Relaxed structures from a DFT study of Si on Al's site in Al2O3 (R-3c)

They can include metastable forms, forms that only their symmetry keeps from distorting, and reference structures, such as a clean host or a free molecule. Many lattices were held, and may come from another functional. Learned potentials proposed many of the starting structures, and made any amorphous part.

A supercell with the defect (31 Al, 48 O and 1 Si atoms, charge +1), relaxed in r2SCAN:
80
Lattice="4.7596 8.2438 0 9.5191 0 0 4.7596 -2.7479 -8.6642" pbc="T T T"
Si 9.519 0 -8.474
Al 14.281 0.007 -8.422
Al 11.903 4.116 -8.423
Al 16.651 4.121 -8.423
O 5.704 -1.362 -7.575
O 10.368 -1.301 -7.636
O 7.966 -0.085 -7.635
O 12.624 -0.121 -7.58
O 10.22 1.389 -7.636
O 15.018 1.488 -7.582
O 8.071 2.75 -7.581
O 12.816 2.738 -7.583
O 10.246 3.984 -7.574
O 15.001 4.02 -7.582
O 12.62 5.617 -7.58
O 17.364 5.623 -7.574
Al 7.148 1.383 -6.738
Al 11.902 1.362 -6.738
Al 9.519 5.496 -6.736
Al 14.267 5.5 -6.738
Al 14.279 2.748 -6.257
Al 7.137 -1.399 -6.237
Al 11.922 -1.363 -6.236
Al 9.499 2.762 -6.237
O 4.044 -1.484 -5.412
O 8.787 -1.485 -5.418
O 6.43 0.111 -5.438
O 11.171 0.107 -5.418
O 8.601 1.377 -5.418
O 13.358 1.371 -5.413
O 6.414 2.638 -5.414
O 11.161 2.619 -5.438
O 8.781 4.243 -5.413
O 13.547 4.234 -5.414
O 10.974 5.483 -5.412
O 15.728 5.513 -5.437
Al 4.772 0.003 -4.577
Al 9.519 0 -4.571
Al 7.13 4.131 -4.577
Al 11.895 4.11 -4.577
Al 7.149 1.377 -4.093
Al 11.897 1.364 -4.093
Al 9.519 5.496 -4.083
Al 14.271 5.503 -4.092
O 8.061 -0.001 -3.251
O 10.246 1.262 -3.251
O 10.439 4.114 -3.251
O 7.862 5.389 -3.25
O 10.254 6.985 -3.251
O 15.007 6.984 -3.251
O 3.31 0.012 -3.231
O 5.495 1.262 -3.248
O 7.852 2.863 -3.231
O 12.622 2.855 -3.249
O 5.678 4.128 -3.249
O 12.633 5.37 -3.231
Al 4.759 2.748 -2.46
Al 9.514 2.745 -2.406
Al 7.139 6.876 -2.406
Al 11.903 6.867 -2.406
Al 4.772 -0.009 -1.927
Al 9.519 0 -1.932
Al 7.142 4.137 -1.927
Al 11.884 4.116 -1.927
O 1.651 -0.116 -1.08
O 6.412 -0.107 -1.078
O 8.793 1.486 -1.08
O 10.982 2.744 -1.077
O 8.787 4.006 -1.079
O 6.405 5.605 -1.078
O 11.175 5.605 -1.079
O 8.597 6.875 -1.079
O 13.355 6.872 -1.079
O 4.057 1.523 -1.044
O 6.172 2.752 -1.043
O 4.051 3.968 -1.044
Al 2.365 1.362 -0.24
Al 7.157 1.367 -0.24
Al 4.757 5.514 -0.24
Al 9.519 5.496 -0.24

A supercell with the defect (31 Al, 48 O and 1 Si atoms, charge +1), relaxed in HSE06:
80
Lattice="4.7596 8.2438 0 9.5191 0 0 4.7596 -2.7479 -8.6642" pbc="T T T"
Si 9.519 0 -8.479
Al 14.281 0.007 -8.421
Al 11.903 4.116 -8.421
Al 16.651 4.121 -8.421
O 5.705 -1.362 -7.574
O 10.366 -1.298 -7.639
O 7.97 -0.085 -7.638
O 12.624 -0.121 -7.579
O 10.218 1.386 -7.638
O 15.018 1.488 -7.582
O 12.816 2.738 -7.582
O 8.071 2.75 -7.58
O 10.246 3.984 -7.574
O 15.001 4.02 -7.582
O 12.62 5.617 -7.58
O 17.364 5.624 -7.574
Al 7.149 1.382 -6.74
Al 11.9 1.362 -6.74
Al 9.519 5.496 -6.737
Al 14.267 5.501 -6.74
Al 14.279 2.748 -6.256
Al 7.137 -1.4 -6.235
Al 11.923 -1.363 -6.235
Al 9.498 2.762 -6.236
O 4.045 -1.484 -5.412
O 8.786 -1.485 -5.418
O 6.431 0.111 -5.438
O 11.171 0.107 -5.418
O 8.601 1.378 -5.417
O 13.358 1.371 -5.413
O 6.414 2.637 -5.413
O 11.161 2.618 -5.438
O 8.781 4.243 -5.413
O 13.547 4.234 -5.414
O 10.973 5.483 -5.412
O 15.727 5.514 -5.438
Al 4.773 0.003 -4.578
Al 9.519 0 -4.572
Al 7.13 4.132 -4.578
Al 11.895 4.109 -4.578
Al 7.149 1.378 -4.092
Al 11.897 1.363 -4.092
Al 9.519 5.496 -4.082
Al 14.27 5.503 -4.092
O 8.062 -0.001 -3.251
O 10.246 1.262 -3.251
O 10.439 4.114 -3.251
O 7.861 5.389 -3.25
O 10.254 6.986 -3.25
O 15.006 6.984 -3.251
O 3.311 0.012 -3.231
O 5.495 1.261 -3.248
O 7.851 2.863 -3.231
O 12.622 2.855 -3.249
O 5.678 4.129 -3.249
O 12.633 5.369 -3.23
Al 4.759 2.748 -2.463
Al 9.513 2.745 -2.407
Al 7.139 6.876 -2.407
Al 11.904 6.867 -2.407
Al 4.772 -0.01 -1.925
Al 9.519 0 -1.93
Al 7.141 4.137 -1.926
Al 11.884 4.116 -1.926
O 1.652 -0.115 -1.079
O 6.412 -0.107 -1.078
O 8.792 1.487 -1.08
O 10.982 2.744 -1.077
O 8.787 4.006 -1.079
O 6.405 5.605 -1.078
O 11.175 5.605 -1.079
O 8.597 6.875 -1.079
O 13.355 6.871 -1.079
O 4.059 1.525 -1.042
O 6.169 2.752 -1.042
O 4.052 3.964 -1.042
Al 2.366 1.363 -0.24
Al 7.155 1.368 -0.24
Al 4.757 5.513 -0.24
Al 9.519 5.496 -0.241

A supercell with the defect (31 Al, 48 O and 1 Si atoms, charge +1), relaxed in PBEsol:
80
Lattice="4.7596 8.2438 0 9.5191 0 0 4.7596 -2.7479 -8.6642" pbc="T T T"
Si 9.519 0 -8.475
Al 14.281 0.007 -8.42
Al 11.903 4.117 -8.42
Al 16.651 4.121 -8.42
O 5.705 -1.362 -7.575
O 10.371 -1.302 -7.634
O 7.964 -0.088 -7.632
O 12.623 -0.122 -7.58
O 10.219 1.392 -7.632
O 15.017 1.489 -7.582
O 8.072 2.749 -7.581
O 12.817 2.738 -7.583
O 10.247 3.983 -7.574
O 15 4.018 -7.582
O 12.62 5.618 -7.581
O 17.363 5.624 -7.574
Al 7.147 1.382 -6.74
Al 11.901 1.363 -6.74
Al 9.519 5.496 -6.738
Al 14.268 5.5 -6.741
Al 14.279 2.748 -6.255
Al 7.138 -1.398 -6.236
Al 11.921 -1.363 -6.236
Al 9.5 2.76 -6.236
O 4.045 -1.485 -5.412
O 8.788 -1.486 -5.418
O 6.43 0.113 -5.437
O 11.171 0.108 -5.418
O 8.6 1.377 -5.417
O 13.357 1.371 -5.413
O 6.414 2.636 -5.414
O 11.163 2.618 -5.437
O 8.782 4.244 -5.413
O 13.548 4.235 -5.414
O 10.973 5.484 -5.412
O 15.727 5.512 -5.436
Al 4.772 0.002 -4.579
Al 9.519 0 -4.573
Al 7.131 4.131 -4.579
Al 11.895 4.11 -4.579
Al 7.149 1.377 -4.091
Al 11.896 1.364 -4.091
Al 9.519 5.496 -4.082
Al 14.271 5.503 -4.091
O 8.062 -0.001 -3.251
O 10.245 1.261 -3.25
O 10.44 4.114 -3.251
O 7.861 5.388 -3.251
O 10.253 6.987 -3.251
O 15.006 6.985 -3.251
O 3.312 0.013 -3.231
O 5.495 1.26 -3.248
O 7.85 2.864 -3.231
O 12.62 2.856 -3.248
O 5.68 4.129 -3.249
O 12.633 5.368 -3.23
Al 4.759 2.748 -2.464
Al 9.514 2.745 -2.409
Al 7.139 6.875 -2.409
Al 11.903 6.867 -2.408
Al 4.771 -0.009 -1.924
Al 9.519 0 -1.929
Al 7.141 4.136 -1.925
Al 11.885 4.116 -1.925
O 1.652 -0.117 -1.08
O 6.413 -0.109 -1.078
O 8.794 1.488 -1.08
O 10.981 2.744 -1.077
O 8.788 4.005 -1.08
O 6.406 5.606 -1.078
O 11.175 5.606 -1.08
O 8.596 6.875 -1.079
O 13.354 6.872 -1.079
O 4.058 1.524 -1.044
O 6.171 2.752 -1.043
O 4.051 3.966 -1.044
Al 2.365 1.362 -0.242
Al 7.156 1.367 -0.242
Al 4.757 5.515 -0.242
Al 9.519 5.496 -0.243

A supercell with the defect (31 Al, 48 O and 1 Si atoms, charge +1), relaxed in RPBE:
80
Lattice="4.7596 8.2438 0 9.5191 0 0 4.7596 -2.7479 -8.6642" pbc="T T T"
Si 9.519 0 -8.475
Al 14.281 0.007 -8.42
Al 11.903 4.117 -8.42
Al 16.651 4.121 -8.42
O 5.7 -1.362 -7.575
O 10.368 -1.303 -7.633
O 7.965 -0.085 -7.632
O 12.625 -0.118 -7.58
O 10.221 1.39 -7.632
O 15.019 1.485 -7.582
O 8.068 2.75 -7.581
O 12.813 2.738 -7.583
O 10.249 3.988 -7.574
O 15.002 4.022 -7.582
O 12.622 5.614 -7.581
O 17.366 5.62 -7.574
Al 7.147 1.382 -6.74
Al 11.901 1.363 -6.74
Al 9.519 5.496 -6.739
Al 14.268 5.499 -6.74
Al 14.279 2.748 -6.255
Al 7.138 -1.398 -6.236
Al 11.921 -1.363 -6.236
Al 9.5 2.761 -6.236
O 4.043 -1.481 -5.412
O 8.786 -1.483 -5.418
O 6.428 0.109 -5.437
O 11.169 0.105 -5.418
O 8.604 1.377 -5.417
O 13.361 1.371 -5.413
O 6.412 2.64 -5.414
O 11.16 2.621 -5.437
O 8.78 4.24 -5.413
O 13.545 4.232 -5.414
O 10.977 5.483 -5.412
O 15.731 5.512 -5.437
Al 4.772 0.002 -4.579
Al 9.519 0 -4.572
Al 7.131 4.132 -4.579
Al 11.895 4.11 -4.579
Al 7.149 1.377 -4.091
Al 11.897 1.364 -4.091
Al 9.519 5.496 -4.082
Al 14.271 5.503 -4.091
O 8.058 -0.001 -3.251
O 10.248 1.265 -3.251
O 10.436 4.114 -3.251
O 7.863 5.392 -3.251
O 10.256 6.983 -3.251
O 15.008 6.981 -3.251
O 3.308 0.013 -3.231
O 5.497 1.263 -3.248
O 7.853 2.86 -3.231
O 12.623 2.853 -3.248
O 5.676 4.129 -3.249
O 12.635 5.372 -3.23
Al 4.759 2.748 -2.463
Al 9.514 2.745 -2.408
Al 7.139 6.876 -2.409
Al 11.903 6.867 -2.408
Al 4.771 -0.009 -1.925
Al 9.519 0 -1.929
Al 7.142 4.136 -1.925
Al 11.885 4.116 -1.925
O 1.65 -0.114 -1.08
O 6.411 -0.105 -1.078
O 8.792 1.484 -1.08
O 10.985 2.744 -1.077
O 8.785 4.008 -1.079
O 6.404 5.602 -1.078
O 11.173 5.603 -1.079
O 8.6 6.875 -1.079
O 13.358 6.872 -1.079
O 4.055 1.52 -1.045
O 6.176 2.752 -1.044
O 4.049 3.97 -1.045
Al 2.365 1.362 -0.242
Al 7.157 1.367 -0.242
Al 4.757 5.515 -0.242
Al 9.519 5.496 -0.243
